Relaxed crystal structures

Rb3Ir2H9 (P63/mmc), relaxed in r2SCAN:
{"group": "P6_3/mmc", "cell": {"a": 5.959, "c": 14.922}, "sites": [["Rb", "2b", 0, 0, 0.25], ["Rb", "4f", "1/3", "2/3", 0.0859], ["Ir", "4f", "1/3", "2/3", 0.6656], ["H", "6h", 0.5347, 0.0694, 0.25], ["H", "12k", 0.2152, 0.4304, 0.5952]]}

Rb2SrBe2H8 (R-3m), relaxed in r2SCAN:
{"group": "R-3m", "cell": {"a": 5.274, "c": 21.994}, "sites": [["Rb", "6c", 0, 0, 0.2049], ["Sr", "3a", 0, 0, 0], ["Be", "6c", 0, 0, 0.3973], ["H", "6c", 0, 0, 0.3317], ["H", "18h", 0.1501, 0.8499, 0.5803]]}

BeH2 (Ibam), relaxed in r2SCAN:
{"group": "Ibam", "cell": {"a": 8.955, "b": 4.104, "c": 7.635}, "sites": [["Be", "4a", 0, 0, 0.25], ["Be", "8j", 0.1681, 0.1226, 0], ["H", "16k", 0.0883, 0.2252, 0.1518], ["H", "8j", 0.3108, 0.2774, 0]]}

Rb2KMg3H9 (R-3m), relaxed in r2SCAN:
{"group": "R-3m", "cell": {"a": 5.912, "c": 21.936}, "sites": [["Rb", "6c", 0, 0, 0.2146], ["K", "3a", 0, 0, 0], ["Mg", "3b", 0, 0, 0.5], ["Mg", "6c", 0, 0, 0.3786], ["H", "9e", 0.5, 0, 0], ["H", "18h", 0.1442, 0.8558, 0.5592]]}

Rb2KMg3H9 (P63/mmc), relaxed in r2SCAN:
{"group": "P6_3/mmc", "cell": {"a": 5.838, "c": 14.184}, "sites": [["K", "2b", 0, 0, 0.25], ["Rb", "4f", "1/3", "2/3", 0.096], ["Mg", "2a", 0, 0, 0], ["Mg", "4f", "1/3", "2/3", 0.8458], ["H", "6h", 0.5225, 0.045, 0.25], ["H", "12k", 0.8349, 0.6698, 0.0808]]}

Rb3ZnH5 (I4/mcm), relaxed in r2SCAN:
{"group": "I4/mcm", "cell": {"a": 7.833, "c": 11.616}, "sites": [["Rb", "4a", 0, 0, 0.25], ["Rb", "8h", 0.1787, 0.6787, 0], ["Zn", "4b", 0, 0.5, 0.25], ["H", "4c", 0, 0, 0], ["H", "16l", 0.1201, 0.6201, 0.334]]}

Rb2AlH5 (P4/mmm), relaxed in r2SCAN:
{"group": "P4/mmm", "cell": {"a": 6.105, "c": 3.723}, "sites": [["Rb", "2e", 0, 0.5, 0.5], ["Al", "1a", 0, 0, 0], ["H", "1b", 0, 0, 0.5], ["H", "4j", 0.2007, 0.2007, 0]]}

Rb2AlH5 (Pnma), relaxed in r2SCAN:
{"group": "Pnma", "cell": {"a": 7.312, "b": 5.652, "c": 11.664}, "sites": [["Rb", "4c", 0.6593, 0.25, 0.083], ["Rb", "4c", 0.9867, 0.25, 0.7836], ["Al", "4c", 0.1608, 0.25, 0.066], ["H", "4a", 0, 0, 0], ["H", "4c", 0.0132, 0.25, 0.1774], ["H", "4c", 0.2696, 0.25, 0.9345], ["H", "8d", 0.2946, 0.0251, 0.1182]]}

Rb3Mg2H7 (I4/mmm), relaxed in r2SCAN:
{"group": "I4/mmm", "cell": {"a": 4.126, "c": 22.327}, "sites": [["Rb", "2a", 0, 0, 0], ["Rb", "4e", 0, 0, 0.183], ["Mg", "4e", 0, 0, 0.4082], ["H", "2b", 0, 0, 0.5], ["H", "4e", 0, 0, 0.3195], ["H", "8g", 0, 0.5, 0.0917]]}
